Relaxed structures: AuCu on amorphous SiO2

The learned potential PET-MAD made the oxide and the electrode by melting and quenching. DFT then relaxed the atoms toward forces of 0.1 eV/Å.

A periodic stack of oxide and electrode (Au42Cu42O68Si34), relaxed in r2SCAN:
186
Lattice="10.5 0 0 0 10.5 0 0 0 26.3848" pbc="T T T"
Si 5.321 1.335 0.063
O 4.891 10.266 0.145
O 3.977 2.207 0.152
Si 2.154 7.382 0.183
O 1.72 5.817 0.276
O 6.325 8.072 0.28
O 8.235 3.439 0.484
Si 4.855 8.708 0.598
O 8.755 9.189 0.569
Si 2.678 2.69 0.961
O 6.424 1.64 1.2
Si 7.675 8.159 1.174
O 8.437 6.72 1.338
O 1.679 8.357 1.377
Si 7.809 2.358 1.663
O 2.043 1.456 1.773
O 8.957 1.223 1.919
O 3.126 3.838 2.006
O 4.603 8.692 2.201
O 7.183 8.566 2.662
Si 8.704 6.193 2.83
O 10.423 9.514 2.842
Si 1.443 8.87 2.918
O 7.493 3.045 3.113
O 9.715 4.901 3.097
Si 9.656 0.423 3.176
Si 5.724 8.935 3.324
Si 1.863 1.227 3.373
O 2.301 10.149 3.527
Si 3.493 3.704 3.579
O 7.303 5.943 3.626
O 4.997 3.168 3.731
O 5.922 10.483 3.747
O 0.309 1.384 3.789
O 1.877 7.552 3.758
O 9.591 7.105 3.903
O 2.622 2.43 4.162
O 3.322 5.188 4.191
O 8.547 0.187 4.311
Si 6.454 3.078 4.377
Si 10.098 5.653 4.55
O 5.329 8.115 4.652
Si 2.397 6.398 4.81
Si 7.053 0.283 4.885
O 1.033 5.541 5.179
Si 7.418 5.649 5.241
O 6.721 1.793 5.345
O 6.559 4.309 5.428
O 8.963 5.265 5.648
O 6.918 9.642 6.03
O 6.987 6.904 6.146
O 3.022 7.045 6.098
Si 6.037 8.246 6.137
Cu 2.193 7.929 7.505
Au 4.293 3.181 8.239
Au 4.828 8.215 8.157
Au 4.026 0.437 8.259
Au 1.536 2.576 8.403
Au 1.782 5.397 8.441
Cu 6.556 1.703 8.511
Au 1.245 10.333 8.476
Au 9.144 2.499 8.643
Au 6.864 4.242 8.612
Au 9.415 5.298 8.638
Au 10.39 7.918 8.669
Au 8.63 10.328 8.687
Au 7.581 7.744 8.937
Au 4.536 5.691 9.308
Cu 6.083 10.103 9.577
Au 2.589 7.79 10.01
Cu 4.695 1.836 10.399
Cu 2.78 3.881 10.418
Cu 0.547 5.235 10.655
Cu 8.919 3.864 10.889
Au 2.815 0.109 10.953
Au 7.064 5.731 10.978
Cu 9.176 7.428 10.952
Cu 0.598 9.19 10.97
Au 0.689 2.493 11.131
Au 5.181 7.863 11.145
Au 9.262 0.459 11.38
Au 7.047 2.077 11.425
Cu 7.405 9.204 11.381
Au 4.977 4.094 11.815
Cu 3.126 5.93 11.829
Cu 5.227 10.473 11.977
Cu 2.977 2.243 12.386
Au 0.863 7.04 12.425
Cu 9.208 5.621 12.568
Cu 3.049 8.571 12.552
Cu 1.012 0.485 12.786
Cu 0.936 4.44 12.908
Cu 7.407 7.319 12.92
Cu 9.315 2.506 12.992
Cu 9.428 8.92 12.962
Cu 7.329 4.138 13.164
Cu 7.321 0.233 13.383
Au 5.306 2.04 13.685
Cu 3.162 4.203 13.742
Cu 3.287 0.262 13.933
Au 5.284 8.653 13.855
Cu 1.111 2.466 14.313
Au 3.283 6.654 14.437
Au 1.224 8.968 14.389
Au 9.651 0.502 14.65
Cu 9.795 7.044 14.616
Au 9.538 4.329 14.783
Au 5.435 4.623 14.885
Cu 7.621 2.218 14.967
Cu 7.572 6.102 15.005
Au 7.74 8.735 15.07
Cu 5.588 0.207 15.403
Cu 3.394 2.374 15.397
Cu 1.504 4.636 15.534
Cu 3.458 9.003 15.701
Cu 1.554 0.562 15.806
Cu 1.29 7.109 16.151
Cu 9.826 2.39 16.399
Cu 9.983 8.919 16.405
Cu 7.501 4.162 16.477
Cu 9.756 5.922 16.837
Au 7.724 0.235 17.012
Au 5.549 2.318 17.026
Cu 3.668 0.508 17.134
Au 3.732 4.464 17.125
Au 5.896 6.258 17.192
Au 5.461 9.045 17.394
Au 1.851 2.49 17.499
Cu 1.777 9.267 17.527
Au 3.371 7.25 17.675
Au 8.039 8.009 17.932
Au 10.402 0.453 17.98
Cu 1.542 5.523 17.975
Au 7.938 2.533 18.392
Cu 0.108 7.625 18.391
Au 10.289 3.885 18.524
Au 8.028 5.376 18.689
O 3.202 9.647 20.281
O 3.265 1.991 20.408
O 4.566 4.493 20.391
O 7.781 0.313 20.524
O 4.87 7.266 20.558
O 9.873 9.023 20.755
O 5.753 2.201 20.923
Si 4.414 8.781 21
O 5.518 9.984 21.028
Si 2.854 0.567 21.074
Si 4.349 3.023 21.088
O 1.243 0.529 21.215
Si 6.433 0.801 21.318
Si 4.814 5.813 21.349
Si 8.518 9.696 21.449
Si 0.3 9.891 21.841
O 7.448 8.694 22.15
O 6.137 5.417 22.269
O 3.534 5.844 22.362
O 9.462 0.013 22.543
O 3.617 0.556 22.532
O 3.903 8.515 22.521
O 3.84 3.311 22.618
O 6.998 1.038 22.824
O 1.098 8.977 22.885
Si 3.515 4.665 23.492
Si 4.016 9.794 23.508
Si 6.826 8.603 23.678
Si 6.192 5.614 23.925
O 6.129 7.215 24.007
O 5.588 9.672 23.984
O 8.312 2.912 24.226
Si 7.373 1.598 24.292
O 2.105 4.678 24.272
O 4.806 4.938 24.471
O 8.196 8.716 24.523
Si 1.342 9.176 24.477
O 2.833 9.841 24.628
O 7.461 5.163 24.838
O 5.95 1.811 25.028
O 0.084 9.957 25.142
O 1.401 7.745 25.177
O 8.223 0.64 25.271
O 10.083 4.646 25.341
Si 8.553 4.051 25.371
Si 9.002 9.76 25.461
Si 1.198 4.64 25.641
O 1.544 3.235 26.345
O 3.744 7.716 26.345

A periodic stack of oxide and electrode (Au42Cu42O68Si34), relaxed in r2SCAN:
186
Lattice="10.5 0 0 0 10.5 0 0 0 27.1522" pbc="T T T"
O 3.792 0.067 0.157
O 2.81 3.66 0.626
O 5.395 8.561 0.879
O 10.151 7.575 1.023
Si 6.791 7.773 1.038
Si 0.65 6.318 1.22
O 7.932 8.865 1.344
O 10.345 4.919 1.421
Si 4.388 9.72 1.375
O 1.804 1.387 1.844
O 10.161 10.129 1.838
Si 2.544 2.845 2.027
Si 9.415 8.696 1.957
O 3.113 8.915 1.978
O 6.64 6.627 2.207
O 5.135 0.331 2.295
O 9.993 2.331 2.347
Si 0.361 0.94 2.498
O 1.55 6.789 2.498
Si 10.466 3.863 2.653
O 3.923 2.589 2.816
O 4.072 6.565 2.874
Si 2.844 7.638 2.937
O 1.565 3.741 2.966
Si 5.553 6.959 3.362
Si 4.662 1.312 3.486
O 9.2 8.138 3.47
O 5.666 8.601 3.624
O 9.672 4.63 3.798
O 0.625 0.432 4.027
O 3.705 0.424 4.435
O 5.87 1.946 4.37
O 2.742 8.299 4.411
O 8.596 1.971 4.566
O 7.332 4.229 4.954
O 5.811 6.673 4.965
Si 7.149 2.591 5.062
Si 8.946 8.029 5.075
Si 8.861 4.838 5.166
Si 5.945 8.322 5.234
Si 3.308 9.582 5.255
O 8.949 6.438 5.504
Si 0.496 10.356 5.539
O 7.494 8.649 5.576
O 10.091 9.006 5.691
O 4.708 9.071 5.993
Si 9.166 2.192 6.128
O 1.994 10.031 6.115
O 9.602 3.789 6.218
O 10.311 1.089 6.376
O 7.556 2.165 6.644
Au 3.958 5.937 7.897
Au 1.019 6.338 8.631
Au 2.273 3.768 8.693
Au 7.419 9.868 8.839
Au 5.021 3.571 8.935
Au 4.933 0.762 8.98
Au 2.237 1.027 8.959
Au 9.932 3.763 8.983
Au 4.846 8.451 9.043
Au 10.008 8.712 9.022
Au 9.774 1.005 9.078
Cu 7.313 1.996 9.131
Au 7.444 7.134 9.096
Cu 2.135 8.81 9.079
Au 7.478 4.407 10.059
Cu 5.386 5.976 10.105
Cu 3.07 6.681 10.077
Au 9.646 6.475 10.707
Cu 1.038 4.309 10.799
Cu 8.15 8.681 11.141
Au 0.957 10.356 11.063
Cu 4.949 2.374 11.223
Au 6.569 0.29 11.266
Cu 10.144 2.163 11.332
Cu 3.426 4.404 11.386
Cu 2.369 2.124 11.511
Au 3.227 8.79 11.551
Cu 7.524 2.567 12.01
Cu 9.33 4.321 11.997
Cu 7.347 6.459 12.042
Cu 5.725 4.587 12.13
Au 1.594 6.5 12.099
Cu 4.328 6.589 12.264
Cu 10.39 8.481 12.35
Cu 9.033 0.214 12.437
Cu 5.848 8.578 12.582
Au 4.172 0.451 12.845
Cu 0.797 1.004 13.31
Au 1.191 3.872 13.273
Cu 9.778 6.266 13.482
Cu 5.507 2.703 13.631
Cu 9.351 2.474 13.677
Au 8.189 8.394 13.742
Cu 3.859 4.685 13.847
Au 7.576 4.469 13.867
Au 6.796 0.386 13.967
Cu 3.019 2.339 14.068
Cu 5.865 6.429 14.196
Au 3.884 8.328 14.336
Au 1.661 6.256 14.823
Au 0.194 8.531 14.984
Au 2.353 10.497 15.075
Au 9.361 0.412 15.187
Au 9.938 4.396 15.405
Cu 6.206 8.568 15.418
Cu 4.764 1.39 15.508
Cu 0.93 2.17 15.512
Cu 7.435 2.475 15.47
Cu 8.208 6.394 15.471
Cu 5.559 4.252 15.624
Cu 2.552 4.003 15.816
Cu 3.972 6.207 15.854
Cu 8.48 8.621 16.449
Cu 2.251 8.223 16.525
Au 6.878 0.276 16.733
Cu 6.193 6.496 16.747
Au 4.271 9.73 17.02
Au 9.622 2.333 17.332
Au 7.615 4.356 17.425
Cu 5.733 2.525 17.48
Au 1.005 0.162 17.574
Au 3.308 1.726 17.804
Au 1.841 5.958 17.781
Cu 1.391 3.411 17.929
Au 4.085 4.389 17.914
Cu 10.013 5.098 17.905
Au 0.057 7.98 18.001
Cu 8.319 6.771 18.126
Au 4.145 7.31 18.295
Au 6.576 8.561 18.523
Au 8.941 10.131 18.557
Cu 5.49 0.443 18.945
Cu 6.169 5.841 19.02
Au 7.613 1.983 19.125
O 0.521 3.039 20.051
O 2.741 1.921 20.892
O 5.159 0.635 20.988
O 6.377 5.397 20.986
Si 1.15 1.919 21.123
O 0.563 0.419 21.183
O 0.329 8.133 21.214
O 8.878 4.032 21.323
Si 10.497 3.977 21.326
Si 4.185 1.884 21.549
O 4.961 3.274 21.567
O 0.55 5.478 21.6
Si 7.836 5.18 21.783
O 8.67 6.555 21.81
Si 10.275 6.839 22.029
Si 0.433 9.55 22.038
Si 5.555 4.609 22.226
O 0.685 2.906 22.37
Si 5.132 10.45 22.506
O 4.375 9.03 22.579
O 9.549 9.536 22.921
O 4.12 1.169 23.02
O 1.76 9.426 22.967
O 6.98 4.561 23.065
O 4.379 5.29 23.056
O 6.509 0.026 23.333
O 10.394 7.215 23.632
Si 3.106 8.829 23.612
O 2.98 7.265 23.994
Si 9.416 8.434 24.139
O 7.98 7.711 24.347
O 0.138 1.315 24.376
Si 4.053 6.123 24.418
O 5.442 6.854 24.829
O 3.491 9.651 24.932
Si 6.606 0.213 24.965
O 8.067 0.821 25.343
Si 6.719 7.681 25.367
O 9.814 9.364 25.426
Si 9.668 0.505 25.459
O 5.316 1.069 25.458
O 3.435 5.104 25.524
O 2.598 1.536 25.557
Si 1.051 2.001 25.594
O 6.392 9.247 25.602
Si 3.806 0.49 25.779
O 1.164 3.62 25.76
Si 2.252 4.583 26.54
O 0.014 1.245 26.685
O 7.12 7.031 26.789
O 1.589 5.972 27.083

A periodic stack of oxide and electrode (Au42Cu42O68Si34), relaxed in r2SCAN:
186
Lattice="10.5 0 0 0 10.5 0 0 0 27.5533" pbc="T T T"
Si 2.712 5.215 0.176
Si 1.42 9.44 0.449
O 0.355 1.951 0.523
O 1.141 5.382 0.58
Si 0.096 6.632 0.601
O 0.906 7.987 0.879
O 3.53 4.396 1.334
O 5.976 8.161 1.282
Si 3.646 2.765 1.502
O 9.457 6.529 1.727
O 1.421 10.403 1.744
Si 0.952 1.447 1.963
O 4.902 2.121 2.273
O 2.284 2.312 2.261
O 6.697 0.048 2.401
Si 6.489 8.919 2.617
O 10.325 1.582 3.122
O 7.893 8.209 3.109
Si 5.988 1.321 3.167
Si 9.048 7.044 3.202
O 5.203 8.744 3.603
O 6.933 2.506 3.754
O 8.5 5.721 3.953
O 10.427 7.458 3.999
O 2.902 10.311 4.354
O 5.348 0.624 4.487
Si 4.445 9.775 4.612
Si 10.092 2.025 4.686
O 10.17 3.656 4.694
O 4.231 4.408 4.764
O 1.884 5.672 4.946
Si 9.175 4.865 5.154
Si 7.294 2.723 5.335
Si 0.733 6.799 5.277
O 8.629 1.707 5.412
O 0.795 1.27 5.465
Si 2.292 0.653 5.651
Si 3.294 5.413 5.739
O 3.313 1.92 5.814
O 7.895 4.151 5.844
Si 4.295 3.187 5.908
O 10.05 5.923 6.041
O 4.36 9.062 6.043
O 1.457 7.973 6.097
O 5.851 2.701 6.152
O 3.661 6.803 6.437
Si 2.97 8.407 6.733
O 3.468 4.224 6.938
O 2.313 10.122 6.902
Au 1.719 3.682 8.833
Au 9.646 5.168 9.026
Au 9.787 2.402 9.057
Au 6.805 5.209 9.076
Au 9.829 10.198 9.075
Au 1.945 0.92 9.19
Au 3.034 8.242 9.181
Au 3.869 5.485 9.41
Au 0.41 7.666 9.411
Au 8.254 7.741 9.463
Au 6.969 2.382 9.705
Au 4.181 2.646 9.732
Au 5.626 7.804 9.88
Cu 7.324 10.183 10.008
Au 4.704 10.47 10.044
Cu 1.332 5.518 10.498
Cu 1.437 9.559 10.921
Cu 5.425 4.486 11.147
Cu 8.914 1.193 11.237
Cu 1.069 2.805 11.21
Au 8.962 3.799 11.434
Cu 7.352 5.976 11.423
Cu 9.51 9.221 11.437
Cu 9.802 6.476 11.626
Cu 2.821 0.987 11.651
Cu 3.6 8.939 12.019
Cu 6.565 1.23 12.065
Cu 6.142 9.299 12.073
Au 3.057 4.948 12.257
Au 1.604 7.386 12.379
Cu 4.441 2.683 12.464
Au 5.116 6.835 12.555
Au 0.47 0.665 12.791
Cu 0.52 4.629 12.877
Au 8.036 7.873 13.033
Au 6.685 3.616 13.255
Cu 8.351 10.489 13.333
Au 4.552 0.331 13.498
Cu 8.577 5.292 13.462
Au 2.138 2.72 13.665
Cu 10.313 8.95 13.811
Au 9.184 2.48 14.012
Cu 4.653 4.777 14.229
Au 2.271 9.373 14.456
Cu 2.66 6.278 14.632
Au 10.489 6.53 14.564
Cu 6.484 9.359 14.597
Cu 6.754 1.439 14.769
Cu 4.465 7.977 14.778
Au 6.642 6.47 15.004
Cu 4.506 2.421 15.063
Cu 9.788 0.233 15.477
Cu 8.623 8.334 15.629
Cu 0.457 3.336 15.768
Cu 2.899 4.092 15.857
Au 8.807 4.776 15.914
Cu 6.288 3.899 15.955
Au 2.248 1.485 16.067
Cu 0.525 8.459 16.214
Au 4.414 10.191 16.259
Cu 4.494 5.905 16.422
Cu 8.364 2.252 16.462
Cu 2.911 7.859 16.661
Au 7.468 10.335 16.822
Au 1.242 5.795 16.902
Cu 5.694 8.075 16.959
Cu 5.833 1.793 17.149
Cu 6.95 5.908 17.455
Cu 9.439 6.904 17.564
Au 10.478 1.51 17.776
Cu 9.683 9.46 17.922
Au 1.763 10.003 18.025
Cu 1.995 3.435 18.061
Au 4.571 3.918 18.291
Au 9.979 4.125 18.412
Au 7.284 3.502 18.475
Au 3.716 1.346 18.613
Cu 3.052 5.917 18.634
Cu 1.059 7.664 18.691
Cu 5.604 10.069 18.652
Au 7.528 8.297 18.768
Au 3.646 8.394 19.096
Au 5.467 6.447 19.437
Au 8.211 5.8 19.709
O 7.727 1.283 20.431
O 10.161 10.083 20.949
O 10.136 2.239 20.97
Si 9.218 0.912 21.143
O 0.268 7.356 21.222
O 0.832 4.65 21.562
O 5.811 10.438 21.684
Si 6.951 1.09 21.902
Si 10.446 8.81 21.959
Si 0.108 3.277 22.108
Si 0.81 6.147 22.224
O 8.426 0.739 22.579
O 2.274 6.642 22.733
O 9.05 8.598 22.71
O 3.919 8.734 22.755
O 1.244 9.031 22.944
O 6.286 2.152 22.953
O 9.34 3.753 23.03
Si 5.197 9.678 23.012
O 1.076 2.409 23.087
Si 2.549 8.116 23.388
O 10.312 6.093 23.514
O 6.492 8.878 23.552
O 4.741 0.353 24.041
Si 8.06 8.769 23.958
Si 9.751 4.753 24.261
Si 5.62 1.688 24.387
Si 0.967 2.541 24.705
O 8.151 7.424 24.792
O 8.52 9.991 24.9
O 0.533 4.082 25.003
O 2.721 7.968 24.996
O 4.761 2.869 25.059
O 2.349 2.075 25.348
O 8.547 4.998 25.305
O 10.338 1.637 25.395
O 6.676 1.244 25.515
Si 8.405 6.458 26.023
Si 7.692 0.156 26.118
Si 3.516 2.885 26.096
O 5.029 8.093 26.276
O 2.992 4.386 26.359
Si 3.437 7.996 26.463
O 9.827 6.732 26.735
Si 10.218 1.045 26.892
O 7.075 9.428 26.931
O 0.415 10.085 26.911
O 7.167 6.7 27.034
O 8.641 0.921 27.162
Si 6.305 8.067 27.268
O 2.873 9.262 27.304
O 3.235 6.693 27.393
O 3.789 2.186 27.529

A periodic stack of oxide and electrode (Au42Cu42O68Si34), relaxed in r2SCAN:
186
Lattice="10.5 0 0 0 10.5 0 0 0 26.5677" pbc="T T T"
Si 7.601 4.485 0.239
O 6.332 5.487 0.217
Si 4.792 5.907 0.492
O 2.937 2.526 0.706
O 0.372 3.279 0.686
O 8.97 5.209 0.701
O 8.95 10.053 1.01
O 0.976 5.805 1.25
O 7.381 3.248 1.272
O 4.647 7.302 1.309
Si 3.633 8.561 1.3
Si 10.332 4.657 1.366
O 4.149 4.767 1.434
Si 3.763 3.274 1.867
O 2.195 8.096 1.874
O 10.039 7.868 1.97
O 5.1 2.404 2.112
Si 0.961 7.123 2.203
O 4.248 9.737 2.216
Si 9.372 9.279 2.365
Si 6.594 2.785 2.607
O 10.051 4.464 2.959
O 2.765 3.398 3.13
O 8.008 9.183 3.231
O 10.493 9.998 3.285
O 7.416 1.602 3.408
O 6.417 3.984 3.7
O 0.966 6.571 3.74
O 7.304 6.662 3.688
Si 4.518 9.882 3.785
O 0.614 1.9 3.873
O 4.959 0.88 4.216
Si 7.114 8.229 4.154
O 5.614 8.789 4.248
Si 1.795 2.924 4.317
Si 0.136 5.267 4.256
Si 0.124 0.503 4.538
O 3.108 9.743 4.575
Si 7.853 1.452 4.992
O 1.136 4.234 5.011
O 9.179 0.625 5.218
O 9.402 5.719 5.201
Si 7.902 6.301 5.198
O 2.695 2.017 5.303
Si 6.599 3.838 5.311
O 7.957 2.968 5.547
Si 2.692 0.41 5.645
O 7.75 7.88 5.66
O 1.109 0.065 5.772
Si 5.203 1.323 5.773
O 5.338 2.951 5.87
O 6.862 5.294 5.944
O 6.726 0.726 5.975
O 4.044 0.516 6.616
Cu 6.945 0.586 8.306
Au 0.108 2.879 8.267
Au 2.75 2.503 8.434
Au 1.771 5.13 8.519
Au 3.183 7.495 8.516
Au 9.041 7.994 8.46
Au 5.986 7.301 8.73
Au 5.418 2.733 8.911
Au 8.112 2.71 9.118
Au 9.477 5.32 9.087
Au 9.563 0.222 9.221
Au 4.8 9.751 9.241
Cu 6.904 4.974 9.272
Cu 0.787 7.342 9.54
Au 1.919 9.795 9.682
Cu 7.367 9.315 9.873
Au 4.416 5.295 9.953
Cu 1.055 1.718 10.324
Cu 3.783 1.234 10.535
Cu 6.369 0.989 10.704
Cu 2.821 3.485 10.797
Cu 9.643 8.605 10.914
Au 7.594 6.924 11.035
Cu 3.642 7.667 11.005
Cu 1.961 5.849 11.088
Cu 9.31 1.886 11.436
Cu 5.294 3.237 11.506
Au 8.061 4.229 11.675
Cu 10.045 6.274 11.668
Au 0.472 3.814 11.931
Cu 1.392 8.125 11.895
Au 5.704 8.995 11.882
Cu 0.404 10.432 11.88
Cu 3.217 9.884 12.1
Cu 5.389 6.379 12.344
Au 8.133 10.259 12.352
Au 2.24 1.701 12.691
Cu 4.971 1.006 12.767
Cu 7.2 2.062 12.838
Au 3.452 4.741 12.939
Cu 1.273 6.194 13.481
Au 9.916 8.394 13.544
Au 3.481 7.801 13.622
Au 6.069 4.183 13.795
Au 7.527 6.937 13.807
Au 10.139 1.365 14.045
Cu 1.58 9.922 14.035
Au 9.539 5.005 14.07
Cu 1.418 3.684 14.414
Cu 5.768 8.944 14.401
Cu 3.966 2.626 14.479
Cu 3.903 10.428 14.774
Cu 6.002 1.317 15.008
Cu 5.282 6.287 15.01
Au 8.105 2.798 15.193
Au 8.031 10.042 15.2
Cu 2.893 5.775 15.3
Cu 1.964 1.438 15.391
Au 1.354 7.874 15.585
Cu 9.277 7.244 15.842
Cu 7.441 5.314 15.888
Cu 0.032 10.2 16.107
Cu 5.401 3.742 16.235
Cu 6.878 7.838 16.228
Cu 4.105 8.14 16.17
Cu 0.066 2.619 16.39
Au 0.438 5.244 16.468
Cu 4.158 1.512 16.72
Cu 2.457 9.911 16.738
Cu 5.745 10.044 16.687
Au 2.703 3.664 16.767
Au 4.357 5.798 17.431
Au 6.653 1.979 17.598
Cu 8.794 9.067 17.567
Au 8.727 3.919 17.715
Au 9.337 1.075 18.121
Au 1.713 1.464 18.099
Au 7.941 6.58 18.206
Au 0.097 7.261 18.291
Au 2.712 7.882 18.474
Au 5.556 7.97 18.528
Cu 0.685 9.692 18.64
Au 4.084 10.4 18.723
Au 6.994 10.201 19.039
O 4.963 4.428 19.664
O 2.651 2.705 20.658
O 7.505 3.733 20.691
O 10.357 3.727 20.684
Si 3.742 3.98 20.716
O 2.439 5.014 20.843
Si 6.086 4.52 20.918
O 9.017 1.537 21.142
O 10.474 9.626 21.058
Si 1.423 3.736 21.182
Si 8.92 3.157 21.297
O 6.434 6.042 21.382
O 8.687 7.438 21.457
Si 9.814 0.397 21.94
O 4.906 3.887 21.916
Si 9.695 8.538 22.062
Si 7.43 6.877 22.347
O 1.294 3.53 22.783
O 8.899 9.818 22.782
O 8.794 3.449 22.878
O 0.362 1.072 22.967
O 6.818 8.182 23.077
O 0.116 7.795 23.167
O 2.29 5.74 23.526
O 7.957 5.886 23.504
Si 1.283 4.571 23.995
Si 8.725 4.571 24.032
O 3.452 7.999 24.013
O 5.138 10.024 24.172
O 10.257 4.979 24.367
Si 6.474 9.051 24.394
Si 0.603 0.662 24.522
O 1.261 9.692 24.547
Si 2.829 6.682 24.703
Si 0.509 8.262 24.683
Si 4.293 8.919 25.033
O 9.711 0.653 25.335
O 1.544 1.637 25.343
O 7.914 3.972 25.294
O 7.522 9.867 25.269
O 1.969 4.096 25.367
O 1.464 7.208 25.435
O 5.663 8.069 25.428
O 9.69 8.486 25.582
O 3.885 6.017 25.717
Si 8.955 9.883 25.973
Si 1.674 2.87 26.357
O 3.475 9.22 26.389

A periodic stack of oxide and electrode (Au42Cu42O68Si34), relaxed in r2SCAN:
186
Lattice="10.5 0 0 0 10.5 0 0 0 27.2819" pbc="T T T"
O 5.9 3.634 0.1
Si 0.943 5.275 0.271
O 1.562 0.971 0.448
Si 0.642 2.327 0.595
O 4.801 7.215 0.673
O 7.354 9.011 0.733
O 1.205 3.802 0.906
O 1.098 8.891 0.955
O 0.486 6.337 1.403
Si 5.837 4.337 1.542
O 7.082 5.447 1.649
O 10.038 2.1 1.764
O 4.358 4.948 1.809
Si 4.177 6.569 2.005
Si 1.189 7.664 2.029
Si 7.727 9.37 2.247
O 2.714 7.179 2.288
O 9.286 9.779 2.388
O 6.845 0.233 2.555
O 6.458 3.52 2.85
O 9.129 4.23 3.078
Si 7.6 4.731 3.054
Si 9.845 2.778 3.228
O 7.472 8.092 3.232
O 5.073 6.942 3.268
O 0.482 8.16 3.414
Si 10.23 9.591 3.706
O 0.93 0.187 3.881
Si 6.043 0.432 3.921
O 0.792 2.808 3.991
O 4.612 1.172 4.13
O 8.868 1.877 4.128
Si 6.439 7.136 4.085
O 7.276 5.74 4.268
O 5.652 9.409 4.291
Si 1.066 1.471 4.904
O 9.207 9.844 4.969
O 6.984 0.91 5.182
Si 8.876 0.911 5.479
Si 3.949 0.843 5.61
O 2.503 1.513 5.634
O 5.861 7.42 5.628
Si 5.345 8.945 5.813
O 10.415 1.34 6.023
O 3.891 9.716 5.986
O 5.011 1.453 6.71
O 6.355 9.634 6.89
Si 6.537 0.792 6.962
O 8.193 1.123 7.028
Au 0.743 6.07 8.531
Au 3.4 6.397 8.471
Au 1.014 3.4 8.718
Au 6.06 6.405 8.68
Au 8.661 6.667 8.76
Cu 8.98 1.285 8.928
Au 1.804 8.643 8.909
Au 1.054 0.725 9.046
Au 8.934 3.92 9.036
Cu 7.057 8.806 9.015
Cu 3.733 1.019 9.097
Au 3.642 3.605 9.083
Au 9.573 9.217 9.078
Au 6.301 3.579 9.262
Au 4.537 8.967 9.363
Au 6.377 0.85 9.477
Cu 4.616 5.528 10.553
Cu 2.161 2.263 10.809
Cu 10.189 2.31 10.87
Cu 9.881 5.712 10.889
Au 1.979 6.579 11.038
Au 2.906 10.27 11.24
Cu 0.514 8.902 11.263
Cu 6.462 9.441 11.382
Au 8.951 0.184 11.555
Cu 3.196 4.206 11.831
Au 6.77 6.03 11.802
Au 8.68 7.91 11.838
Au 8.325 3.787 11.911
Cu 5.621 3.693 11.968
Au 4.497 7.733 11.977
Cu 3.98 1.87 12.352
Au 6.627 1.356 12.523
Au 0.706 4.113 12.488
Cu 0.257 6.729 13.036
Cu 2.216 8.544 13.012
Au 1.476 1.128 13.177
Cu 4.676 10.074 13.198
Cu 2.677 6.16 13.412
Cu 9.339 1.947 13.453
Cu 5.02 5.453 13.722
Au 6.66 8.384 13.804
Au 10.31 9.212 13.848
Cu 6.95 3.376 14.228
Au 3.023 3.699 14.326
Cu 9.297 4.45 14.303
Cu 7.389 5.969 14.282
Cu 4.12 7.916 14.546
Au 4.837 1.688 14.769
Cu 0.655 2.959 14.931
Cu 2.822 10.012 14.921
Au 8.051 0.107 14.997
Cu 1.059 5.342 15.056
Cu 1.638 7.8 15.329
Au 9.562 6.858 15.38
Cu 0.172 0.651 15.473
Cu 3.36 5.876 15.71
Cu 2.481 1.674 15.911
Cu 9.001 2.529 15.853
Cu 5.094 4.09 15.86
Cu 5.696 6.586 16.003
Au 5.392 9.803 15.984
Cu 7.526 8.281 16.296
Cu 6.717 2.05 16.479
Au 7.565 4.632 16.457
Cu 9.924 9.139 16.552
Cu 3.629 8.039 16.914
Au 10.323 4.64 17.339
Cu 4.347 1.496 17.43
Au 1.903 10.066 17.416
Cu 8.795 0.683 17.451
Au 2.69 3.826 17.464
Cu 1.755 6.337 17.496
Au 0.512 2.015 17.655
Cu 4.2 5.806 18.03
Au 8.504 6.583 18.151
Cu 8.33 2.953 18.322
Au 5.501 3.573 18.394
Au 5.924 7.58 18.451
Au 0.313 8.092 18.685
Au 6.613 0.981 18.83
Au 4.412 9.838 18.782
Au 8.195 9.225 18.87
Cu 2.883 7.786 19.15
O 8.965 3.527 20.199
O 0.947 2.14 20.528
O 0.869 4.867 20.501
Si 0.055 3.474 20.776
O 2.176 7.331 21.474
O 2.143 10.203 21.459
Si 1.232 1.059 21.741
Si 1.584 5.758 21.706
Si 8.408 3.85 21.768
O 9.25 7.879 21.823
O 10.242 0.337 21.907
O 8.303 5.452 21.933
O 2.729 4.706 22.204
O 7.079 3.109 22.269
O 9.903 3.399 22.319
Si 2.027 8.793 22.318
Si 9.706 9.356 22.43
O 0.37 5.98 22.729
Si 9.327 6.479 22.679
O 2.006 2.083 22.833
O 4.512 2.87 23.069
O 0.6 8.84 23.119
O 8.303 9.692 23.128
Si 2.969 3.401 23.185
Si 6.066 2.575 23.454
O 3.079 8.942 23.528
O 6.405 0.991 23.678
Si 7.711 0.194 24.224
O 8.913 6.449 24.237
O 8.921 1.232 24.572
O 2.707 4.133 24.644
O 6.403 3.329 24.827
O 2.188 6.906 24.785
Si 2.641 8.476 25.03
Si 2.915 5.566 25.407
O 4.493 5.925 25.555
O 7.467 9.831 25.563
Si 9.013 6.058 25.809
O 1.587 9.479 25.768
O 3.98 8.505 25.915
O 6.438 7.547 25.96
Si 9.266 1.443 26.139
O 7.925 4.907 26.171
Si 7.084 3.527 26.276
O 10.411 5.407 26.311
O 10.468 2.481 26.397
Si 4.927 7.274 26.363
O 8.884 7.532 26.507
Si 7.593 8.52 26.517
O 7.937 2.2 26.718
O 9.853 0.026 26.778
O 2.403 5.576 26.937
Si 0.91 10.067 27.143
